Relaxed surfaces of FeMo3 (Pm-3n)

Miller indices refer to the conventional cell with roughly a = 4.8 Å. A slab's termination, or an adsorbate's site, needn't be the most stable one. Unless it was free, the lattice is the bulk crystal's, which may come from another functional.

A (100) slab (6 Fe and 18 Mo atoms, net moment 10.8 μB), relaxed in PBEsol with the first 8 atoms held:
24
Lattice="4.847 0 0 0 4.847 0 0 0 27.9093" pbc="T T F"
Fe 0 0 12.137
Mo 2.424 1.212 12.137
Mo 2.424 3.635 12.137
Mo 0 2.424 13.349
Mo 1.212 0 14.561
Mo 3.635 0 14.561
Fe 2.424 2.424 14.561
Mo 0 2.424 15.772
Fe 0 0 7.426
Mo 2.424 1.226 7.49
Mo 2.424 3.622 7.49
Mo 0 2.424 8.366
Fe 2.424 2.424 9.732
Mo 1.207 0 9.761
Mo 3.64 0 9.761
Mo 0 2.424 10.899
Fe 0 0 16.984
Mo 2.424 1.212 16.993
Mo 2.424 3.635 16.993
Mo 0 2.424 18.218
Mo 1.212 0 19.354
Mo 3.635 0 19.354
Fe 2.424 2.424 19.464
Mo 0 2.424 20.503

A (100) slab (12 Fe and 36 Mo atoms, net moment 21.4 μB), relaxed in PBEsol:
48
Lattice="6.8547 0 0 0 6.8547 0 0 0 29.1211" pbc="T T F"
Mo 1.714 1.714 7.448
Fe 3.396 0.032 8.562
Mo 6.004 0.862 8.644
Mo 4.278 2.565 8.644
Fe 0.032 3.396 8.562
Mo 2.565 4.278 8.644
Mo 0.862 6.004 8.644
Mo 5.141 5.141 9.49
Mo 1.714 1.714 9.737
Fe 3.429 3.429 10.937
Fe 6.854 6.854 10.937
Mo 4.284 0.849 10.955
Mo 5.998 2.579 10.955
Mo 0.849 4.284 10.955
Mo 2.579 5.998 10.955
Mo 5.141 5.141 12.054
Mo 1.714 1.714 12.21
Fe 6.845 3.437 13.35
Fe 3.437 6.845 13.35
Mo 5.995 0.854 13.353
Mo 4.288 2.574 13.353
Mo 2.574 4.288 13.353
Mo 0.854 5.995 13.353
Mo 5.141 5.141 14.512
Mo 1.714 1.714 14.609
Fe 0.009 0.009 15.771
Mo 4.281 0.86 15.768
Mo 6.001 2.567 15.768
Fe 3.418 3.418 15.771
Mo 0.86 4.281 15.768
Mo 2.567 6.001 15.768
Mo 5.141 5.141 16.911
Mo 1.714 1.714 17.067
Fe 3.426 0.001 18.184
Mo 6.006 0.856 18.167
Mo 4.276 2.571 18.167
Fe 0.001 3.426 18.184
Mo 2.571 4.276 18.167
Mo 0.856 6.006 18.167
Mo 5.141 5.141 19.384
Mo 1.714 1.714 19.631
Mo 4.289 0.85 20.477
Mo 5.993 2.577 20.477
Mo 0.85 4.289 20.477
Mo 2.577 5.993 20.477
Fe 3.459 3.459 20.559
Fe 6.823 6.823 20.559
Mo 5.141 5.141 21.673

A (111) slab (16 Fe and 48 Mo atoms, net moment 19.6 μB), relaxed in PBEsol:
64
Lattice="6.8547 0 0 0 11.8727 0 0 0 25.7737" pbc="T T F"
Fe 6.842 11.87 7.61
Mo 2.829 0.251 8.205
Mo 5.24 2.318 8.213
Mo 2.293 3.307 8.237
Mo 1.719 8.263 8.248
Mo 5.639 9.305 8.22
Mo 6.282 6.254 8.256
Fe 0.008 3.977 8.825
Fe 3.419 9.875 8.828
Mo 5.125 0.094 9.339
Mo 0.938 1.451 9.33
Mo 4.188 4.416 9.328
Mo 1.747 6.031 9.337
Mo 4.362 7.344 9.34
Mo 0.777 10.344 9.342
Fe 3.437 1.985 10.098
Fe 6.845 7.911 10.086
Mo 6.028 2.445 10.819
Mo 1.716 4.011 10.817
Mo 5.957 5.409 10.82
Mo 2.618 8.381 10.822
Mo 5.146 9.934 10.824
Mo 2.524 11.37 10.82
Fe 6.852 0.001 11.455
Fe 3.432 5.936 11.454
Mo 4.287 0.508 12.188
Mo 1.727 1.967 12.18
Mo 4.267 3.469 12.172
Mo 0.871 6.45 12.163
Mo 5.147 7.896 12.173
Mo 0.837 9.392 12.181
Fe 0.008 3.956 12.893
Fe 3.419 9.895 12.881
Mo 1.7 0.012 13.594
Mo 5.995 1.47 13.586
Mo 2.59 4.46 13.593
Mo 5.136 5.956 13.601
Mo 2.556 7.401 13.611
Mo 6.015 10.383 13.602
Fe 3.43 1.978 14.319
Fe 6.85 7.915 14.32
Mo 0.904 2.481 14.954
Mo 5.136 3.917 14.95
Mo 0.809 5.471 14.952
Mo 4.325 8.442 14.954
Mo 1.712 9.84 14.957
Mo 4.254 11.407 14.955
Fe 3.437 5.941 15.687
Fe 6.845 11.866 15.676
Mo 2.49 0.528 16.444
Mo 5.157 1.885 16.435
Mo 2.651 3.507 16.432
Mo 5.92 6.507 16.434
Mo 1.68 7.82 16.437
Mo 6.095 9.436 16.445
Fe 0.008 3.977 16.945
Fe 3.419 9.874 16.949
Mo 1.708 5.589 17.525
Mo 4 7.598 17.518
Mo 1.135 10.545 17.537
Mo 0.598 1.728 17.568
Mo 4.643 4.546 17.553
Mo 5.042 11.534 17.56
Fe 3.44 1.981 18.163

A (210) slab (20 Fe and 60 Mo atoms, net moment 30.5 μB), relaxed in PBEsol:
80
Lattice="4.847 0 0 0 21.6766 0 0 0 25.4183" pbc="T T F"
Fe 0 21.627 7.542
Mo 0 4.548 8.073
Mo 0 15.408 8.072
Mo 2.424 0.435 8.383
Fe 2.424 3.259 8.41
Mo 2.424 5.889 8.413
Mo 2.424 11.286 8.437
Fe 2.424 14.089 8.403
Mo 2.424 16.71 8.436
Mo 1.213 8.635 8.579
Mo 3.634 8.635 8.579
Mo 1.218 19.51 8.577
Mo 3.629 19.51 8.577
Mo 0 2.231 8.872
Mo 0 13.133 8.908
Fe 0 6.55 9.345
Fe 0 17.41 9.349
Mo 0 10.9 9.897
Mo 0 0.081 10.065
Mo 2.424 1.629 10.489
Mo 2.424 12.446 10.482
Mo 1.211 4.342 10.566
Mo 3.636 4.342 10.566
Mo 2.424 7.01 10.555
Fe 2.424 9.756 10.569
Mo 1.21 15.181 10.574
Mo 3.637 15.181 10.574
Mo 2.424 17.852 10.563
Fe 2.424 20.608 10.586
Mo 0 8.699 11.122
Mo 0 19.529 11.144
Fe 0 2.196 11.606
Fe 0 12.997 11.597
Mo 0 6.501 12.147
Mo 0 17.339 12.156
Mo 1.21 0.006 12.732
Mo 3.637 0.006 12.732
Mo 2.424 2.704 12.685
Fe 2.424 5.419 12.709
Mo 2.424 8.134 12.733
Mo 1.21 10.832 12.686
Mo 3.637 10.832 12.686
Mo 2.424 13.547 12.679
Fe 2.424 16.257 12.709
Mo 2.424 18.968 12.739
Mo 0 4.337 13.271
Mo 0 15.176 13.262
Fe 0 8.642 13.813
Fe 0 19.518 13.821
Mo 0 2.139 14.296
Mo 0 12.986 14.274
Fe 2.424 1.083 14.849
Fe 2.424 11.907 14.833
Mo 1.21 17.333 14.844
Mo 3.637 17.333 14.844
Mo 2.424 3.829 14.863
Mo 1.211 6.497 14.852
Mo 3.636 6.497 14.852
Mo 2.424 9.209 14.929
Mo 2.424 14.663 14.856
Mo 2.424 20.069 14.936
Mo 0 10.758 15.353
Mo 0 21.614 15.522
Fe 0 4.288 16.074
Fe 0 15.105 16.069
Mo 0 8.608 16.546
Mo 0 19.381 16.51
Mo 1.213 2.203 16.839
Mo 3.634 2.203 16.839
Mo 1.218 13.005 16.841
Mo 3.629 13.005 16.841
Mo 2.424 4.949 17.006
Fe 2.424 7.579 17.008
Mo 2.424 10.403 17.036
Mo 2.424 15.805 16.982
Fe 2.424 18.426 17.015
Mo 2.424 21.229 16.981
Mo 0 6.29 17.346
Mo 0 17.107 17.346
Fe 0 10.888 17.876

A (211) slab (12 Fe and 36 Mo atoms, net moment 20.3 μB), relaxed in PBEsol:
48
Lattice="6.8547 0 0 0 8.3953 0 0 0 25.4633" pbc="T T F"
Mo 2.367 3.623 7.57
Mo 4.488 7.821 7.57
Mo 1.673 0.511 7.852
Fe 6.826 2.742 7.936
Mo 5.182 4.709 7.852
Fe 0.029 6.94 7.936
Mo 4.136 2.192 8.314
Mo 2.719 6.39 8.314
Mo 5.948 0.768 9.252
Mo 0.907 4.966 9.252
Mo 1.713 2.058 9.732
Mo 5.142 6.255 9.732
Fe 3.423 0.015 9.8
Fe 3.432 4.213 9.8
Mo 6.017 3.525 10.278
Mo 0.837 7.722 10.278
Mo 4.28 2.111 11.243
Mo 2.575 6.309 11.243
Fe 6.845 1.404 11.744
Mo 1.706 3.493 11.745
Fe 0.009 5.601 11.744
Mo 5.149 7.69 11.745
Mo 2.555 0.706 12.238
Mo 4.3 4.904 12.238
Mo 5.982 3.491 13.225
Mo 0.873 7.689 13.225
Mo 5.134 0.705 13.719
Fe 3.418 2.794 13.719
Mo 1.721 4.903 13.719
Fe 3.437 6.992 13.719
Mo 0.852 2.087 14.221
Mo 6.002 6.284 14.221
Mo 2.59 0.673 15.185
Mo 4.265 4.871 15.185
Mo 5.14 2.14 15.731
Fe 6.85 4.182 15.664
Mo 1.714 6.338 15.731
Fe 0.005 8.38 15.664
Mo 2.521 3.43 16.211
Mo 4.334 7.627 16.211
Mo 0.708 2.006 17.149
Mo 6.146 6.203 17.149
Fe 3.399 1.456 17.527
Fe 3.456 5.653 17.527
Mo 5.1 3.686 17.611
Mo 1.754 7.884 17.611
Mo 5.794 0.575 17.893
Mo 1.06 4.772 17.893

A (110) slab (6 Fe and 18 Mo atoms, net moment 10.6 μB), relaxed in PBEsol with the first 8 atoms held:
24
Lattice="4.847 0 0 0 6.8547 0 0 0 24.0053" pbc="T T F"
Fe 2.424 0 10.717
Fe 0 3.427 10.717
Mo 2.424 4.284 11.574
Mo 0 5.998 11.574
Mo 1.212 1.714 12.431
Mo 3.635 1.714 12.431
Mo 0 4.284 13.288
Mo 2.424 5.998 13.288
Fe 0 0.136 7.587
Fe 2.424 3.291 7.587
Mo 2.424 0.69 8.149
Mo 0 2.737 8.149
Mo 1.212 5.141 9.085
Mo 3.635 5.141 9.085
Mo 0 0.934 9.846
Mo 2.424 2.494 9.846
Fe 0 0.033 14.084
Fe 2.424 3.395 14.084
Mo 2.424 0.908 15.111
Mo 0 2.519 15.111
Mo 1.212 5.141 15.687
Mo 3.635 5.141 15.687
Mo 0 0.618 16.524
Mo 2.424 2.81 16.524

A (321) slab (16 Fe and 48 Mo atoms, net moment 21.4 μB), relaxed in PBEsol:
64
Lattice="8.3953 0 0 2.7984 10.4708 0 0 0 24.2957" pbc="T T F"
Mo 3.078 8.256 7.555
Mo 5.111 5.642 7.735
Mo 7.832 1.612 7.808
Fe 5.575 9.767 7.828
Fe 9.609 9.765 7.779
Mo 9.174 6.839 7.86
Mo 4.758 1.008 7.988
Mo 3.545 3.68 8.063
Mo 8.974 4.181 8.566
Mo 2.206 1.803 8.678
Mo 6.373 3.25 8.836
Fe 2.765 5.945 8.849
Fe 7.079 5.959 8.916
Mo 7.749 8.531 8.893
Mo 4.869 7.711 9.165
Mo 3.531 10.361 9.266
Mo 6.248 0.565 9.885
Mo 10.514 8.444 9.964
Fe 4.217 2.292 10.202
Fe 8.388 2.259 10.25
Mo 4.969 4.845 10.221
Mo 6.357 10.089 10.218
Mo 2.081 3.953 10.5
Mo 9.111 6.537 10.577
Mo 7.694 4.662 11.165
Mo 6.293 7.314 11.171
Mo 2.104 1.124 11.496
Mo 3.488 6.375 11.458
Fe 8.395 8.941 11.488
Fe 4.206 8.991 11.488
Mo 7.69 0.181 11.846
Mo 6.3 2.794 11.815
Mo 3.504 3.558 12.45
Mo 4.894 0.945 12.481
Mo 9.089 2.615 12.8
Fe 9.786 5.219 12.808
Fe 5.597 5.27 12.808
Mo 2.108 7.836 12.837
Mo 7.699 6.896 13.124
Mo 6.298 9.548 13.131
Mo 4.881 7.673 13.719
Mo 3.516 10.257 13.795
Fe 2.806 1.481 14.046
Fe 6.977 1.448 14.093
Mo 7.635 4.121 14.078
Mo 9.023 9.366 14.075
Mo 3.479 5.766 14.332
Mo 4.945 3.175 14.41
Mo 2.066 3.85 15.029
Mo 9.123 6.5 15.13
Mo 6.243 5.679 15.402
Fe 2.832 8.265 15.446
Fe 6.913 8.252 15.379
Mo 4.821 0.489 15.46
Mo 0.592 1.937 15.618
Mo 5.018 10.029 15.73
Mo 7.648 0.06 16.232
Mo 6.436 2.732 16.307
Mo 4.818 7.372 16.436
Mo 3.361 2.127 16.487
Fe 4.383 4.446 16.517
Fe 8.417 4.443 16.468
Mo 8.881 8.568 16.561
Mo 2.519 5.954 16.74

A (221) slab (14 Fe and 42 Mo atoms, net moment 19.4 μB), relaxed in PBEsol with the first 20 atoms held:
56
Lattice="6.8547 0 0 3.4274 10.2821 0 0 0 25.4858" pbc="T T F"
Mo 0.857 0.286 10.925
Mo 2.571 5.427 10.925
Fe 3.427 7.997 10.925
Mo 5.141 3.999 11.329
Fe 3.427 0 11.733
Mo 2.571 2.571 11.733
Mo 7.712 7.712 11.733
Mo 5.141 6.284 12.137
Fe 6.855 2.285 12.541
Mo 7.712 4.855 12.541
Mo 9.425 9.996 12.541
Mo 5.141 8.568 12.945
Mo 4.284 1.999 13.349
Fe 3.427 4.57 13.349
Mo 2.571 7.14 13.349
Mo 1.714 0.571 13.753
Mo 5.998 4.284 14.157
Fe 6.855 6.855 14.157
Mo 7.712 9.425 14.157
Mo 1.714 2.856 14.561
Mo 1.573 2.548 7.688
Mo 4.633 1.465 7.943
Mo 6.26 6.63 7.886
Fe 6.765 9.154 7.94
Mo 1.699 4.988 8.247
Mo 5.809 3.847 8.543
Fe 6.83 1.158 8.629
Mo 4.108 9.075 8.56
Mo 8.593 7.289 8.992
Fe 3.444 3.481 9.249
Mo 2.646 0.873 9.271
Mo 4.337 6.059 9.255
Mo 8.558 9.631 9.718
Mo 7.641 3.154 10.126
Fe 6.852 5.692 10.144
Mo 5.913 8.277 10.094
Mo 5.12 1.688 10.566
Mo 6.049 1.426 14.948
Mo 4.334 6.574 14.951
Fe 3.415 9.158 14.971
Mo 8.543 5.19 15.286
Fe 3.439 1.158 15.732
Mo 4.218 3.736 15.808
Mo 5.925 8.842 15.786
Mo 8.554 7.526 16.16
Fe 6.872 3.427 16.556
Mo 6.068 5.927 16.623
Mo 0.946 0.783 16.655
Mo 8.587 9.868 16.926
Fe 3.409 5.68 17.171
Mo 2.341 2.967 17.273
Mo 4.122 8.101 17.3
Mo 5.186 1.987 17.471
Mo 8.068 5.423 17.925
Fe 6.757 7.95 17.936
Mo 2.842 0.14 18.004

A (310) slab (14 Fe and 42 Mo atoms, net moment 20.2 μB), relaxed in PBEsol with the first 20 atoms held:
56
Lattice="4.847 0 0 0 15.3276 0 0 0 24.9262" pbc="T T F"
Mo 2.424 6.514 10.739
Mo 0 10.346 10.739
Fe 0 1.533 11.122
Fe 2.424 9.197 11.122
Mo 0 8.047 11.505
Mo 2.424 11.879 11.505
Mo 1.212 14.561 11.888
Mo 3.635 14.561 11.888
Mo 2.424 1.916 12.271
Mo 0 5.748 12.271
Fe 2.424 4.598 12.655
Fe 0 12.262 12.655
Mo 0 3.449 13.038
Mo 2.424 7.281 13.038
Mo 1.212 9.963 13.421
Mo 3.635 9.963 13.421
Mo 0 1.15 13.804
Mo 2.424 12.645 13.804
Fe 2.424 0 14.187
Fe 0 7.664 14.187
Mo 1.227 13.042 7.543
Mo 3.62 13.042 7.543
Mo 2.424 0.281 7.752
Mo 0 4.417 7.945
Fe 2.424 3.05 8.09
Fe 0 10.743 8.19
Mo 0 2.051 8.459
Mo 2.424 5.637 8.483
Mo 1.221 8.439 8.953
Mo 3.626 8.439 8.953
Mo 2.424 11.068 9.093
Mo 0 15.048 9.163
Fe 0 6.224 9.484
Fe 2.424 13.798 9.662
Mo 2.424 1.165 9.945
Mo 0 12.687 10.029
Mo 1.211 3.848 10.395
Mo 3.636 3.848 10.395
Mo 0 14.133 14.525
Mo 2.424 2.739 14.576
Mo 1.21 5.362 14.918
Mo 3.637 5.362 14.918
Mo 2.424 8.032 15.354
Mo 0 11.833 15.353
Fe 0 2.995 15.831
Fe 2.424 10.721 15.772
Mo 0 9.499 16.051
Mo 2.424 13.489 16.099
Mo 1.224 0.796 16.326
Mo 3.623 0.796 16.326
Mo 0 7.204 16.835
Mo 2.424 3.534 16.851
Fe 0 13.859 17.021
Fe 2.424 6.12 17.213
Mo 0 4.819 17.357
Mo 2.424 8.735 17.526
